Relaxed surfaces of ScV3O9 (C2/m)

Miller indices refer to the conventional cell with roughly a = 9.3 Å, b = 10.6 Å, c = 6.6 Å, beta = 111.6°. A slab's termination, or an adsorbate's site, needn't be the most stable one. Unless it was free, the lattice is the bulk crystal's, which may come from another functional.

A (10-1) slab (72 O, 8 Sc and 24 V atoms), relaxed in r2SCAN+U with the first 46 atoms held:
104
Lattice="9.1764 0 0 0 10.5235 0 0 0 26.7489" pbc="T T F"
O 5.982 3.518 10.898
O 5.982 7.005 10.898
O 6.211 0 11.061
V 6.273 1.772 11.532
O 1.386 2.028 11.466
V 6.132 5.262 11.474
O 1.386 8.496 11.466
V 6.273 8.752 11.532
O 1.338 5.262 11.632
Sc 0 3.584 11.781
Sc 0 6.94 11.781
O 7.839 5.262 11.929
V 2.903 1.772 12.029
V 2.903 8.752 12.029
O 7.79 2.028 12.096
V 3.044 5.262 12.087
O 7.79 8.496 12.096
O 2.965 0 12.5
O 3.194 3.518 12.663
O 3.194 7.005 12.663
O 5.305 1.731 12.924
O 5.307 5.262 12.852
O 5.305 8.793 12.924
O 0.453 3.531 13.825
O 0.453 6.993 13.825
O 0.452 0 13.897
O 2.565 1.744 14.086
O 2.565 8.78 14.086
O 2.794 5.262 14.249
V 2.715 0 14.662
O 7.145 3.234 14.653
V 2.855 3.49 14.72
V 2.855 7.034 14.72
O 7.145 7.29 14.653
O 7.096 0 14.82
Sc 5.759 1.678 14.968
Sc 5.759 8.846 14.968
O 4.421 0 15.117
V 8.662 3.49 15.217
V 8.662 7.034 15.217
V 8.803 0 15.275
O 4.373 3.234 15.283
O 4.373 7.29 15.283
O 8.724 5.262 15.688
O 8.953 1.744 15.85
O 8.953 8.78 15.85
O 7.337 0 7.622
O 0.141 1.733 7.617
O 7.385 3.493 7.614
O 7.385 7.031 7.614
O 0.141 8.791 7.617
O 0.33 5.262 7.69
O 4.795 3.043 8.094
O 4.795 7.48 8.094
V 0.22 0 8.186
V 0.325 3.493 8.223
V 0.325 7.03 8.223
O 2.124 0 8.331
O 4.732 0 8.402
O 1.976 3.207 8.454
O 1.976 7.317 8.454
Sc 3.331 1.692 8.646
Sc 3.331 8.831 8.646
V 6.255 3.47 8.793
V 6.255 7.053 8.793
V 6.379 0 8.942
O 6.217 5.262 9.279
O 6.593 1.729 9.52
O 6.593 8.794 9.52
O 8.96 0 9.711
O 8.885 3.555 9.769
O 8.885 6.968 9.769
O 3.842 1.721 10.606
O 3.842 8.802 10.606
O 3.839 5.262 10.698
O 1.92 0 16.051
O 1.917 3.54 16.143
O 1.917 6.983 16.143
O 6.05 1.706 16.98
O 5.975 5.262 17.038
O 6.05 8.817 16.98
O 8.342 3.533 17.229
O 8.342 6.991 17.229
O 8.718 0 17.47
V 8.556 5.262 17.807
V 8.68 1.792 17.956
V 8.68 8.732 17.956
Sc 2.428 3.57 18.103
Sc 2.428 6.954 18.103
O 3.782 2.055 18.295
O 1.026 5.262 18.347
O 3.782 8.469 18.295
O 3.634 5.262 18.418
V 5.433 1.769 18.526
V 5.433 8.755 18.526
V 5.539 5.262 18.563
O 0.964 2.219 18.655
O 0.964 8.305 18.655
O 5.429 0 19.059
O 7.55 1.769 19.135
O 5.618 3.529 19.132
O 7.598 5.262 19.127
O 5.618 6.994 19.132
O 7.55 8.754 19.135

A (110) slab (36 O, 4 Sc and 12 V atoms), relaxed in r2SCAN+U with the first 24 atoms held:
52
Lattice="6.7915 0 0 1.8142 6.7997 0 0 0 28.6187" pbc="T T F"
O 3.89 4.244 11.857
O 8.424 6.123 11.934
O 2.136 1.9 11.988
Sc 1.814 4.026 12.039
O 5.558 6.472 11.957
O 5.094 1.606 12.347
O 6.53 3.891 12.289
V 3.151 0.985 13.106
V 5.557 3.043 13.389
O 2.142 0.193 14.073
O 1.996 4.338 14.116
O 3.743 2.371 14.166
O 6.61 2.462 14.503
O 4.862 4.429 14.453
O 6.463 6.606 14.545
V 3.048 3.756 15.23
V 5.455 5.815 15.513
O 2.076 2.909 16.33
O 3.512 5.194 16.271
Sc 6.792 2.773 16.579
O 6.47 4.899 16.631
O 3.048 0.328 16.662
O 0.182 0.676 16.685
O 4.716 2.556 16.762
O 4.899 1.906 7.263
O 7.804 5.12 7.722
O 7.199 2.568 8.367
V 5.17 2.146 8.788
V 7.23 4.263 8.907
O 5.249 3.938 9.292
O 3.701 1.655 9.557
Sc 1.693 1.663 9.818
O 6.302 1.03 9.951
O 3.784 6.243 10.025
O 1.719 3.743 10.068
O 6.59 5.677 10.079
V 4.798 5.173 10.723
V 5.446 0.189 11.222
V 3.16 6.61 17.397
V 3.808 1.627 17.896
O 2.016 1.123 18.54
O 4.822 0.557 18.594
O 6.887 3.056 18.55
O 2.304 5.77 18.668
Sc 6.913 5.136 18.801
O 4.904 5.144 19.061
O 3.357 2.862 19.326
V 1.376 2.537 19.712
V 3.436 4.653 19.831
O 1.407 4.232 20.252
O 0.802 1.68 20.897
O 3.707 4.894 21.356

A (20-1) slab (54 O, 6 Sc and 18 V atoms), relaxed in r2SCAN+U:
78
Lattice="8.4267 0 0 1.8558 8.2199 0 0 0 29.5376" pbc="T T F"
O 7.308 5.842 7.504
O 3.488 0.585 7.661
O 1.339 3.274 7.661
V 3.092 0.148 9.118
O 7.672 2.336 9.103
V 0.825 2.984 9.118
V 7.253 5.798 9.065
O 3.968 6.969 9.103
O 5.906 4.721 9.52
O 2.047 1.636 9.633
O 8.704 4.81 9.551
O 6.609 7.431 9.551
Sc 6.275 2.868 10.393
Sc 4.18 5.489 10.393
O 4.207 3.363 10.921
O 3.702 0.7 10.991
O 1.498 3.457 10.991
O 6.298 0.96 11.21
O 2.323 5.932 11.21
O 8.061 6.444 11.196
V 2.876 2.299 11.351
V 9.314 5.178 11.485
V 7.102 7.945 11.485
O 0.904 0.723 11.924
O 7.342 3.653 11.895
O 5.18 6.358 11.895
O 2.745 2.195 12.977
O 9.214 5.058 13.179
O 6.963 7.874 13.179
V 1.068 0.854 13.497
V 7.199 3.498 13.602
V 4.997 6.252 13.602
O 6.104 2.308 13.815
O 3.595 5.446 13.815
O 6.303 5.039 13.927
O 8.715 2.458 13.995
O 4.317 7.96 13.995
O 10.025 8.014 14.076
Sc 6.264 0.389 14.769
Sc 1.759 6.024 14.769
O 7.734 3.956 15.543
O 8.281 6.62 15.462
O 5.562 6.673 15.543
O 1.72 1.375 15.611
O 4.428 0.967 15.722
O 1.919 4.106 15.722
V 3.026 0.162 15.936
V 0.824 2.916 15.936
V 6.955 5.56 16.041
O 7.236 1.356 16.359
O 2.916 6.76 16.359
O 5.278 4.219 16.56
O 2.843 0.056 17.643
O 0.681 2.761 17.643
O 7.119 5.691 17.613
V 7.136 1.235 18.053
V 2.776 6.689 18.053
V 5.147 4.115 18.186
O 5.7 0.482 18.327
O 1.725 5.454 18.327
O 10.244 8.189 18.341
O 6.525 2.957 18.547
O 4.321 5.714 18.547
O 3.816 3.051 18.616
Sc 3.843 0.925 19.144
Sc 1.748 3.545 19.144
O 5.976 4.777 19.905
O 7.746 1.603 19.986
O 2.117 1.692 20.018
O 3.27 7.203 19.986
V 7.198 3.43 20.42
O 8.778 4.078 20.434
V 4.931 6.266 20.42
O 5.911 7.664 20.434
V 0.77 0.616 20.473
O 6.684 3.14 21.877
O 4.535 5.828 21.877
O 0.715 0.572 22.033

A (201) slab (72 O, 8 Sc and 24 V atoms), relaxed in r2SCAN+U with the first 46 atoms held:
104
Lattice="10.5235 0 0 5.2618 9.6233 0 0 0 27.414" pbc="T T F"
O 5.262 7.571 11.501
O 8.793 7.642 11.508
O 12.254 7.642 11.508
O 3.518 5.554 11.954
O 7.005 5.554 11.954
V 3.49 3.472 12.061
V 7.034 3.472 12.061
Sc 3.584 0 12.187
Sc 6.94 0 12.187
V 10.524 3.514 12.207
O 5.262 3.933 12.175
O 10.524 5.69 12.2
V 5.262 6.11 12.168
V 8.752 6.151 12.314
V 12.295 6.151 12.314
O 8.78 4.069 12.42
O 12.267 4.069 12.42
O 3.531 1.981 12.867
O 6.993 1.981 12.867
O 10.524 2.052 12.873
O 7.29 9.155 13.529
O 13.757 9.155 13.529
O 10.524 9.326 13.5
O 5.262 6.371 13.914
O 8.496 6.542 13.885
O 12.551 6.542 13.885
O 10.524 4.021 14.541
O 3.531 4.092 14.547
O 6.993 4.092 14.547
O 1.744 2.004 14.994
O 8.78 2.004 14.994
V 7.034 9.545 15.1
V 14.013 9.545 15.1
O 10.524 0.383 15.214
O 5.262 2.14 15.239
V 10.524 2.56 15.207
Sc 3.584 6.073 15.227
Sc 6.94 6.073 15.227
V 10.524 9.587 15.246
V 3.49 2.601 15.353
V 7.034 2.601 15.353
O 3.518 0.519 15.46
O 7.005 0.519 15.46
O 6.993 8.054 15.906
O 10.524 8.126 15.913
O 14.054 8.054 15.906
O 8.587 6.54 7.135
O 12.46 6.54 7.135
O 10.524 3.827 7.994
O 5.262 1.231 8.344
O 1.899 1.575 8.437
O 8.624 1.575 8.437
V 8.72 6.985 8.635
V 12.327 6.985 8.635
O 10.524 7.461 8.827
O 8.737 9.004 8.79
O 12.31 9.004 8.79
O 6.832 7.644 8.919
O 14.215 7.644 8.919
Sc 9.007 3.583 9.07
Sc 12.04 3.583 9.07
V 10.524 9.498 9.144
V 1.814 0.14 9.239
V 8.71 0.14 9.239
O 5.262 9.466 9.306
O 8.641 5.553 9.578
O 12.406 5.553 9.578
V 5.262 7.282 9.612
O 5.262 5.693 9.829
O 3.255 3.127 10.491
O 7.268 3.127 10.491
O 10.524 3.231 10.481
O 2.131 0.477 10.822
O 8.393 0.477 10.822
O 5.262 0.25 10.872
O 5.262 5.823 16.542
O 8.393 5.597 16.592
O 12.654 5.597 16.592
O 10.524 2.843 16.934
O 3.255 2.946 16.923
O 7.268 2.946 16.923
O 5.262 0.38 17.585
O 1.882 0.52 17.836
O 8.641 0.52 17.836
V 10.524 8.415 17.802
O 10.524 6.231 18.109
V 8.71 5.933 18.175
V 12.337 5.933 18.175
Sc 1.516 2.491 18.344
Sc 9.007 2.491 18.344
V 5.262 6.198 18.27
O 8.954 8.053 18.495
O 12.093 8.053 18.495
O 7.048 6.692 18.624
O 13.999 6.692 18.624
O 5.262 8.236 18.587
V 7.066 8.711 18.779
V 13.981 8.711 18.779
O 8.624 4.498 18.977
O 12.423 4.498 18.977
O 5.262 4.842 19.07
O 10.524 2.246 19.42
O 7.198 9.157 20.279
O 13.849 9.157 20.279
